Relaxed structures from a DFT study of these cases:
- HfCl4 adsorbed on a full inhibitor layer of trimethoxy(propyl)silane (bound by Si(nPr)(OMe)3 + H* → SiC5H13O2* + CH4O; 1.8 per nm²) on TiN(111), with a full layer of O in the places of the next N, and H on one O in three
- the reaction O-H* + HfCl4 → O-HfCl3* + HCl at a full inhibitor layer of trimethoxy(propyl)silane (bound by Si(nPr)(OMe)3 + H* → SiC5H13O2* + CH4O; 1.8 per nm²) on TiN(111), with a full layer of O in the places of the next N, and H on one O in three
- the reaction O-[C5H13O2Si]* + HfCl4 → O-HfCl3* + [C5H13O2Si]Cl at a full inhibitor layer of trimethoxy(propyl)silane (bound by Si(nPr)(OMe)3 + H* → SiC5H13O2* + CH4O; 1.8 per nm²) on TiN(111), with a full layer of O in the places of the next N, and H on one O in three
- HfCl4 adsorbed on a full inhibitor layer of trimethoxy(propyl)silane (bound by Si(nPr)(OMe)3 + H* → SiC5H13O2* + CH4O; 1.8 per nm²), less one molecule per cell, on TiN(111), with a full layer of O in the places of the next N, and H on one O in three
- the reaction O-H* + HfCl4 → O-HfCl3* + HCl at a full inhibitor layer of trimethoxy(propyl)silane (bound by Si(nPr)(OMe)3 + H* → SiC5H13O2* + CH4O; 1.8 per nm²), less one molecule per cell, on TiN(111), with a full layer of O in the places of the next N, and H on one O in three

They can include metastable forms and reference structures, such as a clean host or a free molecule. Learned potentials proposed many of the starting structures, and made any amorphous part.

A slab (C10H31N63O46Si2Ti84), relaxed in r2SCAN+rVV10 with the first 84 atoms held:
236
Lattice="13.6884 0 0 -6.8442 11.8545 0 0 0 27.5" pbc="T T F"
O 4.563 0 6
O 1.629 0.565 6
O 12.385 1.129 6
O 9.452 1.694 6
O 6.518 2.258 6
O 3.585 2.823 6
O 0.652 3.387 6
O -2.281 3.952 6
O 8.474 4.516 6
O 5.541 5.081 6
O 2.607 5.645 6
O -0.326 6.21 6
O -3.259 6.774 6
O 7.496 7.339 6
O 4.563 7.903 6
O 1.63 8.467 6
O -1.304 9.032 6
O -4.237 9.597 6
O 6.518 10.161 6
O 3.585 10.726 6
O 0.652 11.29 6
Ti 9.126 0 6.95
Ti 6.192 0.565 6.95
Ti 3.259 1.129 6.95
Ti 0.326 1.694 6.95
Ti 11.081 2.258 6.95
Ti 8.148 2.823 6.95
Ti 5.215 3.387 6.95
Ti 2.281 3.952 6.95
Ti -0.652 4.516 6.95
Ti 10.103 5.081 6.95
Ti 7.17 5.645 6.95
Ti 4.237 6.21 6.95
Ti 1.304 6.774 6.95
Ti -1.63 7.339 6.95
Ti -4.563 7.903 6.95
Ti 6.192 8.467 6.95
Ti 3.259 9.032 6.95
Ti 0.326 9.597 6.95
Ti -2.607 10.161 6.95
Ti -5.541 10.726 6.95
Ti 5.215 11.29 6.95
N 0 0 8.169
N 10.755 0.565 8.169
N 7.822 1.129 8.169
N 4.889 1.694 8.169
N 1.956 2.258 8.169
N -0.978 2.823 8.169
N 9.777 3.387 8.169
N 6.844 3.952 8.169
N 3.911 4.516 8.169
N 0.978 5.081 8.169
N -1.956 5.645 8.169
N 8.8 6.21 8.169
N 5.866 6.774 8.169
N 2.933 7.339 8.169
N 0 7.903 8.169
N -2.933 8.467 8.169
N 7.822 9.032 8.169
N 4.889 9.597 8.169
N 1.956 10.161 8.169
N -0.978 10.726 8.169
N -3.911 11.29 8.169
Ti 4.563 0 9.389
Ti 1.629 0.565 9.389
Ti 12.385 1.129 9.389
Ti 9.452 1.694 9.389
Ti 6.518 2.258 9.389
Ti 3.585 2.823 9.389
Ti 0.652 3.387 9.389
Ti -2.281 3.952 9.389
Ti 8.474 4.516 9.389
Ti 5.541 5.081 9.389
Ti 2.607 5.645 9.389
Ti -0.326 6.21 9.389
Ti -3.259 6.774 9.389
Ti 7.496 7.339 9.389
Ti 4.563 7.903 9.389
Ti 1.63 8.467 9.389
Ti -1.304 9.032 9.389
Ti -4.237 9.597 9.389
Ti 6.518 10.161 9.389
Ti 3.585 10.726 9.389
Ti 0.652 11.29 9.389
N 6.199 0.563 10.611
N 3.266 1.125 10.617
N 0.323 1.697 10.611
N 11.081 2.254 10.612
N 8.147 2.82 10.616
N 5.217 3.389 10.612
N 2.285 3.948 10.611
N -0.649 4.512 10.608
N 10.107 5.081 10.616
N 7.174 5.65 10.614
N 4.238 6.207 10.61
N 1.303 6.777 10.614
N -1.623 7.339 10.614
N 9.126 7.898 10.612
N 6.193 8.47 10.611
N 3.268 9.031 10.614
N 0.327 9.598 10.61
N -2.607 10.156 10.613
N -5.537 10.728 10.617
N 5.217 11.289 10.615
N 2.28 11.849 10.609
Ti 10.742 0.566 11.845
Ti 7.84 1.123 11.839
Ti 4.907 1.688 11.834
Ti 1.957 2.242 11.816
Ti -0.992 2.825 11.847
Ti 9.779 3.386 11.826
Ti 6.858 3.957 11.838
Ti 0.987 5.084 11.824
Ti -1.942 5.644 11.839
Ti 5.862 6.784 11.84
Ti 2.939 7.34 11.826
Ti 0.011 7.91 11.845
Ti -2.931 8.46 11.842
Ti 7.829 9.028 11.839
Ti 1.959 10.147 11.841
Ti -0.978 10.729 11.843
Ti -3.896 11.285 11.843
Ti -6.837 11.853 11.839
Ti 3.908 4.517 11.855
Ti 8.803 6.198 11.858
Ti 4.898 9.593 11.85
N 1.63 0.567 13.073
N 12.403 1.131 13.056
N 9.457 1.699 13.074
N 6.512 2.255 13.064
N 3.59 2.831 13.059
N 0.663 3.387 13.065
N -2.271 3.944 13.06
N 8.481 4.521 13.068
N 5.542 5.064 13.055
N 2.616 5.641 13.058
N -0.331 6.198 13.062
N -3.267 6.775 13.063
N 7.512 7.328 13.071
N 4.562 7.899 13.075
N 1.621 8.459 13.061
N -1.289 9.016 13.07
N -4.233 9.61 13.071
N 6.505 10.153 13.071
N 3.601 10.723 13.057
N 0.656 11.306 13.068
N -2.292 11.853 13.07
Ti 3.271 1.205 14.237
Ti 11.119 2.211 14.243
Ti 8.113 2.854 14.184
Ti 10.167 5.083 14.194
Ti 4.287 6.178 14.239
Ti 1.298 6.712 14.185
Ti 3.217 9.055 14.19
Ti -2.548 10.111 14.245
Ti -5.614 10.707 14.245
Ti 2.329 11.801 14.249
Ti 6.116 0.534 14.268
Ti 0.339 1.698 14.314
Ti 5.22 3.394 14.33
Ti 2.273 3.952 14.3
Ti -0.646 4.514 14.309
Ti 7.103 5.627 14.252
Ti -1.702 7.309 14.272
Ti -4.553 7.986 14.269
Ti 6.252 8.414 14.251
Ti 0.344 9.665 14.251
Ti 5.231 11.366 14.269
O -0.97 2.825 15.246
O 3.912 4.51 15.25
O 0.011 0.011 15.269
O 10.748 0.559 15.278
O 4.9 1.699 15.267
O 1.961 2.261 15.265
O 6.859 3.94 15.27
O 0.981 5.08 15.264
O -1.944 5.632 15.276
O 5.864 6.774 15.282
O 0 7.899 15.348
O -2.928 8.462 15.27
O 7.823 9.035 15.268
O 1.966 10.144 15.269
O -0.97 10.72 15.268
O 7.826 1.123 15.354
O 8.815 6.212 15.358
O 4.901 9.591 15.358
O -3.906 11.291 15.383
O 9.768 3.386 15.505
O 2.922 7.343 15.502
H 8.004 1.298 16.303
H 8.894 6.008 16.311
H 0.23 7.817 16.299
H 4.748 9.424 16.309
H -3.913 11.294 16.345
H 11.93 1.496 17.238
Si 9.713 3.449 17.157
Si 2.931 7.426 17.154
H -1.676 4.122 17.342
H 2.261 4.571 17.284
H 4.619 5.725 17.326
H 3.483 10.865 17.515
O 8.81 2.13 17.592
H 0.362 2.74 17.605
H 4.343 3.259 17.606
O 8.902 4.802 17.637
H 7.049 5.71 17.563
O 1.339 7.554 17.583
O 3.699 8.811 17.619
H 6.99 3.971 17.85
C 11.378 3.472 17.956
C 3.765 5.987 17.961
H 2.008 9.996 17.953
C 12.056 2.104 18.136
C 7.54 4.884 18.08
C 3.09 10.022 18.088
C 2.88 4.746 18.167
C -0.144 2.237 18.433
C 3.699 3.495 18.456
H 0.322 1.257 18.561
H 3.05 2.634 18.629
H 11.562 1.559 18.949
H 11.283 3.979 18.924
H 4.191 6.319 18.916
C 0.869 7.412 18.922
C 8.559 1.801 18.956
H 2.185 4.927 18.993
H 0.27 6.504 18.996
H 7.487 1.637 19.088
H 3.339 10.146 19.144
H 9.1 0.89 19.215
H 7.532 5.074 19.155
H 0.253 8.277 19.173
H 0.032 2.821 19.343
H 4.328 3.633 19.342
H 8.875 2.602 19.629
H 1.698 7.351 19.634

A slab (C10Cl4H31HfN63O46Si2Ti84), relaxed in r2SCAN+rVV10 with the first 84 atoms held:
241
Lattice="13.6884 0 0 -6.8442 11.8545 0 0 0 27.5" pbc="T T F"
O 4.563 0 6
O 1.629 0.565 6
O 12.385 1.129 6
O 9.452 1.694 6
O 6.518 2.258 6
O 3.585 2.823 6
O 0.652 3.387 6
O -2.281 3.952 6
O 8.474 4.516 6
O 5.541 5.081 6
O 2.607 5.645 6
O -0.326 6.21 6
O -3.259 6.774 6
O 7.496 7.339 6
O 4.563 7.903 6
O 1.63 8.467 6
O -1.304 9.032 6
O -4.237 9.597 6
O 6.518 10.161 6
O 3.585 10.726 6
O 0.652 11.29 6
Ti 9.126 0 6.95
Ti 6.192 0.565 6.95
Ti 3.259 1.129 6.95
Ti 0.326 1.694 6.95
Ti 11.081 2.258 6.95
Ti 8.148 2.823 6.95
Ti 5.215 3.387 6.95
Ti 2.281 3.952 6.95
Ti -0.652 4.516 6.95
Ti 10.103 5.081 6.95
Ti 7.17 5.645 6.95
Ti 4.237 6.21 6.95
Ti 1.304 6.774 6.95
Ti -1.63 7.339 6.95
Ti -4.563 7.903 6.95
Ti 6.192 8.467 6.95
Ti 3.259 9.032 6.95
Ti 0.326 9.597 6.95
Ti -2.607 10.161 6.95
Ti -5.541 10.726 6.95
Ti 5.215 11.29 6.95
N 0 0 8.169
N 10.755 0.565 8.169
N 7.822 1.129 8.169
N 4.889 1.694 8.169
N 1.956 2.258 8.169
N -0.978 2.823 8.169
N 9.777 3.387 8.169
N 6.844 3.952 8.169
N 3.911 4.516 8.169
N 0.978 5.081 8.169
N -1.956 5.645 8.169
N 8.8 6.21 8.169
N 5.866 6.774 8.169
N 2.933 7.339 8.169
N 0 7.903 8.169
N -2.933 8.467 8.169
N 7.822 9.032 8.169
N 4.889 9.597 8.169
N 1.956 10.161 8.169
N -0.978 10.726 8.169
N -3.911 11.29 8.169
Ti 4.563 0 9.389
Ti 1.629 0.565 9.389
Ti 12.385 1.129 9.389
Ti 9.452 1.694 9.389
Ti 6.518 2.258 9.389
Ti 3.585 2.823 9.389
Ti 0.652 3.387 9.389
Ti -2.281 3.952 9.389
Ti 8.474 4.516 9.389
Ti 5.541 5.081 9.389
Ti 2.607 5.645 9.389
Ti -0.326 6.21 9.389
Ti -3.259 6.774 9.389
Ti 7.496 7.339 9.389
Ti 4.563 7.903 9.389
Ti 1.63 8.467 9.389
Ti -1.304 9.032 9.389
Ti -4.237 9.597 9.389
Ti 6.518 10.161 9.389
Ti 3.585 10.726 9.389
Ti 0.652 11.29 9.389
N 6.198 0.563 10.614
N 3.266 1.127 10.614
N 0.325 1.699 10.612
N 11.083 2.257 10.611
N 8.147 2.821 10.616
N 5.213 3.389 10.617
N 2.286 3.948 10.616
N -0.648 4.519 10.614
N 10.107 5.082 10.617
N 7.174 5.649 10.615
N 4.24 6.21 10.614
N 1.304 6.777 10.617
N -1.62 7.339 10.616
N 9.126 7.895 10.61
N 6.19 8.47 10.608
N 3.267 9.029 10.615
N 0.327 9.595 10.612
N -2.604 10.154 10.606
N -5.537 10.728 10.61
N 5.216 11.289 10.614
N 2.279 11.848 10.609
Ti 10.741 0.57 11.835
Ti 7.84 1.126 11.832
Ti 4.902 1.689 11.84
Ti 1.964 2.243 11.823
Ti -0.984 2.833 11.842
Ti 9.779 3.386 11.825
Ti 6.855 3.953 11.835
Ti 0.996 5.079 11.826
Ti 5.867 6.789 11.845
Ti 2.927 7.335 11.832
Ti -2.927 8.455 11.827
Ti 7.819 9.024 11.817
Ti 1.964 10.144 11.841
Ti -0.982 10.719 11.849
Ti -3.894 11.284 11.827
Ti -6.837 11.847 11.839
Ti 3.909 4.538 11.852
Ti -1.95 5.65 11.853
Ti 8.807 6.205 11.874
Ti 0.012 7.905 11.854
Ti 4.898 9.588 11.852
N 12.407 1.133 13.048
N -4.234 9.603 13.034
N 4.55 0.01 13.054
N 1.635 0.582 13.057
N 9.455 1.698 13.069
N 6.513 2.255 13.066
N 3.587 2.811 13.078
N 0.661 3.392 13.07
N -2.27 3.949 13.064
N 8.48 4.521 13.072
N 5.539 5.058 13.061
N 2.616 5.638 13.068
N -0.335 6.211 13.082
N -3.252 6.765 13.056
N 7.49 7.322 13.055
N 4.575 7.904 13.082
N 1.622 8.463 13.066
N -1.294 9.011 13.071
N 6.511 10.15 13.064
N 3.604 10.727 13.053
N 0.658 11.307 13.063
Ti 11.117 2.219 14.234
Ti 8.123 2.853 14.192
Ti 10.161 5.07 14.222
Ti 4.288 6.189 14.248
Ti 1.309 6.723 14.198
Ti -4.561 7.922 14.165
Ti 3.223 9.06 14.197
Ti -2.56 10.174 14.212
Ti -5.574 10.762 14.196
Ti 6.122 0.533 14.271
Ti 3.252 1.106 14.304
Ti 0.336 1.709 14.327
Ti 5.203 3.376 14.35
Ti 2.274 3.945 14.304
Ti -0.645 4.536 14.325
Ti 7.097 5.618 14.266
Ti -1.73 7.346 14.295
Ti 6.278 8.438 14.266
Ti 0.347 9.662 14.256
Ti 5.232 11.362 14.264
Ti 2.329 11.805 14.25
O 0.009 0.012 15.229
O -0.966 2.831 15.235
O 3.916 4.511 15.245
O -0.971 10.718 15.242
O 10.759 0.565 15.257
O 7.814 1.122 15.342
O 4.894 1.691 15.255
O 1.958 2.25 15.257
O 6.843 3.933 15.253
O 0.984 5.082 15.269
O -1.949 5.65 15.275
O 8.803 6.203 15.335
O 5.88 6.782 15.272
O 4.913 9.607 15.343
O 1.967 10.156 15.26
O -0.001 7.914 15.356
O -3.039 8.53 15.38
O 7.925 9.082 15.377
O -3.924 11.155 15.394
O 9.807 3.35 15.473
O 2.945 7.35 15.506
H 7.936 1.263 16.31
H 8.797 6.204 16.317
H 0.262 7.883 16.307
H 4.679 9.441 16.294
Hf -4.287 9.601 16.85
Si 9.751 3.277 17.161
Si 2.948 7.4 17.169
H -1.778 4.288 17.306
H 2.357 4.484 17.287
H 12.38 1.689 17.375
H 4.657 5.776 17.384
O 8.733 4.476 17.547
O 3.805 8.776 17.505
O 9.024 1.861 17.558
H 4.538 3.31 17.595
H 0.461 3.392 17.642
O 1.373 7.627 17.588
H 10.522 0.418 17.673
H 6.76 4.978 17.776
C 11.401 3.556 17.942
H 2.013 11.714 17.941
C 3.765 5.969 17.994
C 9.567 0.665 18.132
Cl 8.716 7.624 18.052
Cl -2.244 9.754 18.145
Cl -5.616 11.08 18.131
C -1.343 2.376 18.224
C 2.964 4.674 18.174
H -1.365 11.627 18.165
C 7.54 4.449 18.325
Cl 6.197 0.853 18.353
C 3.86 3.474 18.434
C 0.066 2.865 18.513
H 7.212 3.426 18.505
H 0.246 6.157 18.523
H 3.277 2.56 18.564
H 0.742 2.039 18.738
C 0.703 7.121 18.754
C 3.973 9.283 18.833
H 4.494 10.236 18.76
H 11.191 4.09 18.878
H 2.259 4.794 19.001
H 4.156 6.31 18.962
H -0.069 7.839 19.027
H 11.971 1.801 19.077
H 9.679 0.791 19.21
H 4.466 3.616 19.333
H 7.719 4.958 19.274
H 3.002 9.438 19.308
H 0.073 3.557 19.361
H 4.579 8.6 19.431
H 1.4 7 19.585

A slab (C10Cl3H30HfN63O46Si2Ti84), relaxed in r2SCAN+rVV10 with the first 84 atoms held:
239
Lattice="13.6884 0 0 -6.8442 11.8545 0 0 0 27.5" pbc="T T F"
O 4.563 0 6
O 1.629 0.565 6
O 12.385 1.129 6
O 9.452 1.694 6
O 6.518 2.258 6
O 3.585 2.823 6
O 0.652 3.387 6
O -2.281 3.952 6
O 8.474 4.516 6
O 5.541 5.081 6
O 2.607 5.645 6
O -0.326 6.21 6
O -3.259 6.774 6
O 7.496 7.339 6
O 4.563 7.903 6
O 1.63 8.467 6
O -1.304 9.032 6
O -4.237 9.597 6
O 6.518 10.161 6
O 3.585 10.726 6
O 0.652 11.29 6
Ti 9.126 0 6.95
Ti 6.192 0.565 6.95
Ti 3.259 1.129 6.95
Ti 0.326 1.694 6.95
Ti 11.081 2.258 6.95
Ti 8.148 2.823 6.95
Ti 5.215 3.387 6.95
Ti 2.281 3.952 6.95
Ti -0.652 4.516 6.95
Ti 10.103 5.081 6.95
Ti 7.17 5.645 6.95
Ti 4.237 6.21 6.95
Ti 1.304 6.774 6.95
Ti -1.63 7.339 6.95
Ti -4.563 7.903 6.95
Ti 6.192 8.467 6.95
Ti 3.259 9.032 6.95
Ti 0.326 9.597 6.95
Ti -2.607 10.161 6.95
Ti -5.541 10.726 6.95
Ti 5.215 11.29 6.95
N 0 0 8.169
N 10.755 0.565 8.169
N 7.822 1.129 8.169
N 4.889 1.694 8.169
N 1.956 2.258 8.169
N -0.978 2.823 8.169
N 9.777 3.387 8.169
N 6.844 3.952 8.169
N 3.911 4.516 8.169
N 0.978 5.081 8.169
N -1.956 5.645 8.169
N 8.8 6.21 8.169
N 5.866 6.774 8.169
N 2.933 7.339 8.169
N 0 7.903 8.169
N -2.933 8.467 8.169
N 7.822 9.032 8.169
N 4.889 9.597 8.169
N 1.956 10.161 8.169
N -0.978 10.726 8.169
N -3.911 11.29 8.169
Ti 4.563 0 9.389
Ti 1.629 0.565 9.389
Ti 12.385 1.129 9.389
Ti 9.452 1.694 9.389
Ti 6.518 2.258 9.389
Ti 3.585 2.823 9.389
Ti 0.652 3.387 9.389
Ti -2.281 3.952 9.389
Ti 8.474 4.516 9.389
Ti 5.541 5.081 9.389
Ti 2.607 5.645 9.389
Ti -0.326 6.21 9.389
Ti -3.259 6.774 9.389
Ti 7.496 7.339 9.389
Ti 4.563 7.903 9.389
Ti 1.63 8.467 9.389
Ti -1.304 9.032 9.389
Ti -4.237 9.597 9.389
Ti 6.518 10.161 9.389
Ti 3.585 10.726 9.389
Ti 0.652 11.29 9.389
N 6.197 0.563 10.611
N 3.264 1.128 10.614
N 0.323 1.699 10.613
N 11.084 2.256 10.611
N 8.147 2.822 10.614
N 5.213 3.39 10.615
N 2.285 3.949 10.616
N -0.65 4.519 10.614
N 10.108 5.083 10.617
N 7.176 5.65 10.614
N 4.242 6.21 10.614
N 1.303 6.776 10.616
N -1.62 7.338 10.617
N 9.125 7.896 10.61
N 6.191 8.47 10.609
N 3.269 9.028 10.614
N 0.328 9.596 10.61
N -2.604 10.154 10.605
N -5.539 10.729 10.61
N 5.216 11.288 10.614
N 2.28 11.847 10.607
Ti 10.741 0.569 11.834
Ti 7.84 1.125 11.826
Ti 4.901 1.69 11.835
Ti 1.962 2.244 11.822
Ti -0.987 2.834 11.843
Ti 9.78 3.388 11.822
Ti 6.856 3.956 11.834
Ti 0.993 5.08 11.826
Ti 5.87 6.789 11.845
Ti 2.927 7.334 11.827
Ti -2.927 8.456 11.824
Ti 7.82 9.025 11.819
Ti 1.967 10.143 11.837
Ti -0.981 10.72 11.842
Ti -3.896 11.284 11.826
Ti -6.84 11.847 11.839
Ti 3.908 4.536 11.85
Ti -1.952 5.651 11.857
Ti 8.807 6.205 11.873
Ti 0.012 7.905 11.85
Ti 4.9 9.588 11.853
N -4.234 9.605 13.035
N 4.55 0.012 13.051
N 1.633 0.581 13.058
N 12.403 1.133 13.052
N 9.456 1.698 13.066
N 6.512 2.255 13.06
N 3.586 2.811 13.076
N 0.659 3.392 13.071
N -2.273 3.949 13.068
N 8.481 4.523 13.073
N 5.541 5.06 13.061
N 2.617 5.639 13.067
N -0.337 6.212 13.083
N -3.252 6.766 13.062
N 7.494 7.324 13.061
N 4.576 7.902 13.085
N 1.623 8.461 13.064
N -1.295 9.012 13.069
N 6.509 10.149 13.069
N 3.605 10.723 13.055
N 0.659 11.307 13.057
Ti 11.115 2.217 14.241
Ti 8.118 2.851 14.183
Ti 10.159 5.07 14.228
Ti 4.291 6.186 14.249
Ti 1.308 6.72 14.199
Ti -4.558 7.932 14.176
Ti 3.223 9.057 14.199
Ti 0.348 9.664 14.248
Ti -2.56 10.177 14.209
Ti -5.578 10.759 14.204
Ti 2.326 11.803 14.244
Ti 6.12 0.536 14.267
Ti 3.254 1.113 14.303
Ti 0.336 1.709 14.326
Ti 5.203 3.381 14.34
Ti 2.274 3.946 14.298
Ti -0.649 4.534 14.326
Ti 7.101 5.619 14.271
Ti -1.731 7.347 14.299
Ti 6.286 8.44 14.276
Ti 5.226 11.361 14.271
O 0.006 0.015 15.229
O -0.969 2.831 15.238
O 3.917 4.51 15.244
O -0.965 10.721 15.228
O 10.75 0.563 15.267
O 7.812 1.119 15.329
O 4.9 1.691 15.257
O 1.958 2.252 15.257
O 6.846 3.929 15.253
O 0.983 5.085 15.272
O -1.95 5.65 15.281
O 8.806 6.21 15.341
O 5.881 6.781 15.277
O 1.966 10.153 15.258
O 0.003 7.921 15.353
O -3.023 8.55 15.387
O 7.936 9.076 15.377
O 4.907 9.599 15.352
O -3.935 11.17 15.384
O 9.784 3.337 15.486
O 2.937 7.33 15.502
H 8.01 1.311 16.285
H 8.846 6.249 16.322
H 0.28 7.925 16.299
H 4.677 9.416 16.298
Hf -4.23 9.648 16.88
Si 9.691 3.26 17.166
Si 2.92 7.344 17.168
H 12.246 1.558 17.306
H 2.352 4.362 17.262
H -1.826 4.187 17.361
H 4.62 5.716 17.385
O 8.865 1.873 17.535
O 3.798 8.703 17.513
H 0.392 3.208 17.565
H 4.566 3.253 17.568
O 8.739 4.499 17.58
O 1.357 7.619 17.609
H 10.135 0.23 17.675
H 6.814 5.188 17.688
C 11.343 3.434 17.969
H 0.276 5.876 17.983
C 3.716 5.89 17.983
Cl 9.093 7.574 18.066
Cl -2.31 10.272 18.118
Cl -5.86 10.857 18.111
C 9.326 0.705 18.231
C 12.265 2.22 18.174
C 7.481 4.528 18.243
C 2.951 4.569 18.15
H 8.482 0.019 18.305
H 7.036 3.533 18.288
C 0.01 2.662 18.43
C 3.883 3.394 18.409
H 3.323 2.465 18.536
C 0.524 6.822 18.469
H 0.667 1.809 18.603
H -0.386 7.393 18.654
C 4.099 9.128 18.847
H 4.439 10.162 18.798
H 11.158 3.929 18.931
H 11.909 1.629 19.023
H 2.243 4.659 18.977
H 4.085 6.232 18.959
H 9.662 0.973 19.233
H 0.064 3.323 19.301
H 4.481 3.556 19.311
H 7.617 4.923 19.251
H 4.902 8.519 19.267
H 1.026 6.627 19.417
H 3.211 9.07 19.48
